Relaxed structures: I4/mcm Zr2Si(101) on P63mc AlN(10-10)

4 cells of Zr2Si(101) on 7 of AlN(10-10), with [11-1] along [1-21-6]; the film is strained by +1.0% and −4.7% in the plane and +0.6% along its normal. The learned potential PET-MAD placed the film on the substrate, for up to three pairs of terminations. DFT then relaxed up to 6 Å on each side of the interface, with the rest of the substrate held and the rest of the film rigid, and the same atoms of each slab alone.

The interface (98 Al, 98 N, 24 Si and 48 Zr atoms), relaxed in r2SCAN+rVV10:
268
Lattice="3.1016 9.9436 0 -9.3047 4.9718 0 0 0 43.2" pbc="T T F"
N -3.103 3.088 6.669
N -0.002 3.088 6.669
N -6.205 8.06 6.669
N -3.103 8.06 6.669
N -0.002 8.06 6.669
N -6.205 13.031 6.669
N -3.103 13.031 6.669
Al -6.206 4.838 6.865
Al -3.104 4.838 6.865
Al -0.003 4.838 6.865
Al -6.206 9.81 6.865
Al -3.104 9.81 6.865
Al -0.003 9.81 6.865
Al -6.206 14.782 6.865
Al -4.653 2.504 7.435
Al -1.552 2.504 7.435
Al -7.755 7.476 7.435
Al -4.653 7.476 7.435
Al -1.552 7.476 7.435
Al 1.55 7.476 7.435
Al -4.653 12.448 7.435
N -7.756 5.576 7.498
N -4.655 5.576 7.498
N -1.553 5.576 7.498
N 1.548 5.576 7.498
N -4.655 10.548 7.498
N -1.553 10.548 7.498
N 1.548 10.548 7.498
N -4.653 3.065 9.308
N -1.552 3.065 9.308
Al -7.755 4.949 9.344
Al -4.653 4.949 9.344
Al -1.552 4.949 9.344
N -7.755 8.037 9.308
N -4.654 8.037 9.308
N -1.552 8.037 9.308
N 1.55 8.037 9.308
Al -7.755 9.921 9.344
Al -4.654 9.921 9.344
Al -1.552 9.921 9.344
Al 1.55 9.921 9.344
N -4.653 13.008 9.308
N -0.002 0.586 10.194
Al -3.103 2.49 10.191
Al -0.001 2.49 10.191
N -6.205 5.558 10.194
N -3.103 5.558 10.194
N -0.002 5.558 10.194
Al -6.204 7.461 10.191
Al -3.103 7.461 10.191
Al -0.001 7.461 10.191
N -6.205 10.53 10.194
N -3.103 10.53 10.194
N -0.002 10.53 10.194
Al -6.204 12.433 10.191
Al -3.103 12.433 10.191
N -3.102 3.066 11.989
N 0 3.066 11.989
Al -6.203 4.963 11.989
Al -3.102 4.963 11.989
Al 0 4.963 11.989
N -6.203 8.038 11.989
N -3.102 8.038 11.989
N 0 8.038 11.989
Al -6.203 9.935 11.989
Al -3.102 9.935 11.989
Al 0 9.935 11.989
N -6.203 13.01 11.989
N -3.102 13.01 11.989
Al -6.203 14.907 11.989
Al -1.551 2.478 12.884
N -7.754 5.552 12.884
N -4.652 5.552 12.884
N -1.551 5.552 12.884
N 1.551 5.552 12.884
Al -7.754 7.449 12.884
Al -4.652 7.449 12.884
Al -1.551 7.449 12.884
Al 1.551 7.449 12.884
N -4.652 10.524 12.884
N -1.551 10.524 12.884
N 1.551 10.524 12.884
Al -4.652 12.421 12.884
Al -1.551 12.421 12.884
N -4.652 3.066 14.675
N -1.551 3.066 14.675
Al -7.754 4.963 14.675
Al -4.652 4.963 14.675
Al -1.551 4.963 14.675
N -7.754 8.038 14.675
N -4.652 8.038 14.675
N -1.551 8.038 14.675
N 1.551 8.038 14.675
Al -7.754 9.935 14.675
Al -4.652 9.935 14.675
Al -1.551 9.935 14.675
Al 1.551 9.935 14.675
N -4.652 13.01 14.675
N 0 0.58 15.57
Al -3.102 2.478 15.57
Al 0 2.478 15.57
N -6.203 5.552 15.57
N -3.102 5.552 15.57
N 0 5.552 15.57
Al -6.203 7.449 15.57
Al -3.102 7.449 15.57
Al 0 7.449 15.57
N -6.203 10.524 15.57
N -3.102 10.524 15.57
N 0 10.524 15.57
Al -6.203 12.421 15.57
Al -3.102 12.421 15.57
N -3.102 3.066 17.361
N 0 3.066 17.361
Al -6.203 4.963 17.361
Al -3.102 4.963 17.361
Al 0 4.963 17.361
N -6.203 8.038 17.361
N -3.102 8.038 17.361
N 0 8.038 17.361
Al -6.203 9.935 17.361
Al -3.102 9.935 17.361
Al 0 9.935 17.361
N -6.203 13.01 17.361
N -3.102 13.01 17.361
Al -6.203 14.907 17.361
Al -1.551 2.478 18.256
N -7.754 5.552 18.256
N -4.652 5.552 18.256
N -1.551 5.552 18.256
N 1.551 5.552 18.256
Al -7.754 7.449 18.256
Al -4.652 7.449 18.256
Al -1.551 7.449 18.256
Al 1.551 7.449 18.256
N -4.652 10.524 18.256
N -1.551 10.524 18.256
N 1.551 10.524 18.256
Al -4.652 12.421 18.256
Al -1.551 12.421 18.256
N -4.654 3.08 20.028
N -1.557 3.078 20.039
N 1.558 8.033 20.04
Al -4.63 9.928 20.041
Al -1.549 9.928 20.037
Al 1.54 9.93 20.026
Al -7.756 4.966 20.062
Al -4.656 4.977 20.061
Al -1.554 4.975 20.069
N -7.747 8.024 20.068
N -4.663 8.033 20.069
N -1.54 8.03 20.056
Al -7.754 9.924 20.051
N -4.647 13.009 20.052
N -0.03 0.575 20.919
Al -3.113 2.504 20.929
Al -0.02 2.474 20.931
Al 0.024 7.418 20.94
N -6.18 10.519 20.901
N -3.084 10.514 20.945
N -0.006 10.544 20.897
Al -6.201 12.414 20.941
Al -3.082 12.41 20.924
N 0.012 5.531 20.96
N -6.206 5.55 20.972
N -3.112 5.571 20.961
Al -6.204 7.437 21.001
Al -3.103 7.455 20.954
N -0.03 3.052 22.733
N -3.128 3.158 22.698
N 0.088 8.048 22.712
N -3.09 8.058 22.746
Al -6.158 9.934 22.664
Al 0.002 9.933 22.66
Al 2.988 9.905 22.698
N -3.062 12.982 22.708
Al -6.237 4.926 22.773
Al -3.135 5.041 22.791
Al 0.055 4.953 22.799
Al -3.035 9.944 22.767
N -6.209 12.973 22.756
N -6.242 8.025 22.866
Al -4.634 2.51 23.645
Al -1.602 2.533 23.577
N -7.857 5.383 23.555
N 1.645 5.45 23.596
N -1.521 5.67 23.588
Al -7.869 7.237 23.621
Al -1.483 7.568 23.557
N -4.605 10.438 23.628
N -1.473 10.579 23.631
N 1.458 10.596 23.593
Al -4.602 12.317 23.569
N -4.714 5.592 23.707
Al 1.606 7.322 23.727
Al -4.61 7.496 23.767
Zr -6.642 9.109 25.362
Zr 0.16 10.768 25.452
Zr -5.393 14.103 25.506
Zr -1.756 5.818 25.691
Zr -5.263 5.551 25.882
Zr -3.966 10.625 25.893
Si -3.343 3.555 25.973
Si -1.808 8.631 25.991
Si -7.755 6.701 26.127
Si -6.45 11.628 26.124
Zr -0.632 3.17 26.515
Zr 0.84 8.175 26.623
Zr -3.999 7.893 27.46
Zr -2.418 12.833 27.566
Zr 0.719 5.456 27.727
Zr -0.753 0.522 27.771
Si -7.313 4.93 27.945
Si -2.812 2.305 27.975
Si -1.318 7.302 28.043
Si -5.813 9.916 27.964
Zr -2.78 5.007 28.388
Zr -1.189 9.997 28.356
Zr -7.348 7.669 28.513
Zr -5.795 12.62 28.488
Zr -0.681 3.17 29.721
Zr -5.264 5.679 29.665
Zr 0.869 8.136 29.737
Zr -3.708 10.654 29.662
Si -0.633 5.847 30.129
Si -5.212 8.39 30.061
Si 0.931 10.814 30.13
Si -3.669 13.354 30.078
Zr -4.114 2.777 30.432
Zr -8.725 5.293 30.505
Zr -2.571 7.765 30.465
Zr -7.192 10.258 30.485
Zr -2.705 4.975 31.787
Zr -7.357 7.461 31.787
Zr -1.154 9.947 31.787
Zr -5.807 12.433 31.787
Si 0.001 4.387 32.168
Si -4.651 6.873 32.168
Si 1.552 9.359 32.168
Si -3.101 11.845 32.168
Zr -1.513 2.114 32.561
Zr -6.165 4.6 32.561
Zr 0.038 7.086 32.561
Zr -4.615 9.572 32.561
Zr -4.08 2.702 33.86
Zr -8.732 5.188 33.86
Zr -2.529 7.674 33.86
Zr -7.181 10.16 33.86
Si 0.604 2.919 34.238
Si -4.049 5.405 34.238
Si 2.155 7.891 34.238
Si -2.498 10.377 34.238
Zr -1.327 4.832 34.657
Zr -5.98 7.318 34.657
Zr 0.224 9.804 34.657
Zr -4.429 12.29 34.657
Zr -1.493 2.121 35.867
Zr -6.145 4.607 35.867
Zr 0.058 7.093 35.867
Zr -4.594 9.579 35.867
Si -3.502 3.95 36.344
Si -8.155 6.436 36.344
Si -1.951 8.922 36.344
Si -6.604 11.408 36.344
Zr 1.237 4.153 36.588
Zr -3.415 6.639 36.588
Zr 2.788 9.125 36.588
Zr -1.864 11.611 36.588

The strained slab of I4/mcm Zr2Si(101) alone (24 Si and 48 Zr atoms), relaxed in r2SCAN+rVV10:
72
Lattice="3.1016 9.9436 0 -9.3047 4.9718 0 0 0 24" pbc="T T F"
Zr -1.775 6.119 6.537
Zr -6.428 8.605 6.537
Zr -0.225 11.091 6.537
Zr -4.877 13.576 6.537
Si -3.308 3.856 6.781
Si -7.96 6.342 6.781
Si -1.757 8.828 6.781
Si -6.41 11.314 6.781
Zr -0.656 3.187 7.259
Zr -5.308 5.673 7.26
Zr 0.894 8.159 7.259
Zr -3.758 10.645 7.259
Zr -0.805 0.48 8.47
Zr -5.457 2.966 8.47
Zr 0.746 5.451 8.47
Zr -3.906 7.938 8.47
Si -2.738 2.402 8.902
Si -7.391 4.888 8.902
Si -1.188 7.374 8.902
Si -5.84 9.86 8.902
Zr -2.698 5.1 9.259
Zr -7.35 7.586 9.259
Zr -1.147 10.072 9.259
Zr -5.8 12.558 9.259
Zr -0.605 3.176 10.568
Zr -5.257 5.661 10.568
Zr 0.946 8.147 10.568
Zr -3.707 10.633 10.568
Si -0.576 5.881 10.956
Si -5.228 8.366 10.956
Si 0.975 10.852 10.956
Si -3.677 13.338 10.956
Zr -4.072 2.797 11.35
Zr -8.724 5.283 11.35
Zr -2.521 7.769 11.35
Zr -7.173 10.255 11.35
Zr -2.685 4.984 12.653
Zr -7.337 7.47 12.653
Zr -1.134 9.956 12.653
Zr -5.787 12.441 12.653
Si 0.021 4.396 13.034
Si -4.631 6.882 13.034
Si 1.572 9.368 13.034
Si -3.081 11.854 13.034
Zr -1.493 2.123 13.427
Zr -6.145 4.609 13.427
Zr 0.058 7.095 13.427
Zr -4.595 9.581 13.427
Zr -4.06 2.711 14.726
Zr -8.712 5.196 14.726
Zr -2.509 7.682 14.726
Zr -7.161 10.168 14.726
Si 0.624 2.928 15.104
Si -4.029 5.414 15.104
Si 2.175 7.899 15.104
Si -2.478 10.385 15.104
Zr -1.307 4.841 15.523
Zr -5.96 7.327 15.523
Zr 0.244 9.812 15.523
Zr -4.409 12.298 15.523
Zr -1.473 2.129 16.733
Zr -6.125 4.615 16.733
Zr 0.078 7.101 16.733
Zr -4.574 9.587 16.733
Si -3.482 3.959 17.21
Si -8.134 6.445 17.21
Si -1.931 8.931 17.21
Si -6.584 11.417 17.21
Zr 1.257 4.162 17.454
Zr -3.395 6.648 17.454
Zr 2.808 9.134 17.454
Zr -1.844 11.62 17.454
